Relaxed structures from a DFT study of gaseous SiMe2(CF3); name: dimethyl(trifluoromethyl)silicon

They can include metastable forms and fragments. An ion may have rearranged or come apart. Learned potentials proposed many of the starting structures.

The neutral form of SiMe2(CF3) (3 C, 3 F, 6 H and 1 Si atoms, doublet), relaxed in ωB97X-D3(BJ):
13
pbc="F F F"
Si 0.299 -0.637 -0.132
C 0.224 -0.48 1.728
H -0.486 -1.201 2.159
H 1.213 -0.655 2.178
H -0.106 0.537 2.001
C 1.402 0.628 -0.952
H 1.07 1.644 -0.678
H 1.364 0.537 -2.048
H 2.448 0.507 -0.629
F -1.594 -0.375 -2.133
C -1.498 -0.298 -0.782
F -2.412 -1.162 -0.273
F -1.924 0.953 -0.44

The cation of SiMe2(CF3) (3 C, 3 F, 6 H and 1 Si atoms, charge +1, singlet), relaxed in ωB97X-D3(BJ):
13
pbc="F F F"
Si -0.111 0.108 -0.034
C -1.701 -0.629 -0.49
H -2.529 0.095 -0.474
H -1.918 -1.466 0.2
H -1.612 -1.077 -1.498
C 0.266 1.832 0.371
H 0.811 1.871 1.332
H -0.631 2.467 0.415
H 0.963 2.227 -0.393
F 1.254 -2.124 -0.795
C 1.363 -1.13 0.092
F 2.545 -0.525 -0.064
F 1.299 -1.649 1.339

The anion of SiMe2(CF3) (3 C, 3 F, 6 H and 1 Si atoms, charge -1, singlet), relaxed in ωB97X-D3(BJ):
13
pbc="F F F"
Si 0.417 0.983 0.13
C -0.816 0.683 -1.338
H -1.261 -0.329 -1.336
H -0.32 0.841 -2.312
H -1.639 1.418 -1.272
C -0.647 0.225 1.564
H -0.04 0.076 2.474
H -1.115 -0.741 1.298
H -1.454 0.934 1.828
F 0.776 -1.858 -0.322
C 1.476 -0.672 -0.19
F 2.382 -0.941 0.814
F 2.24 -0.619 -1.337
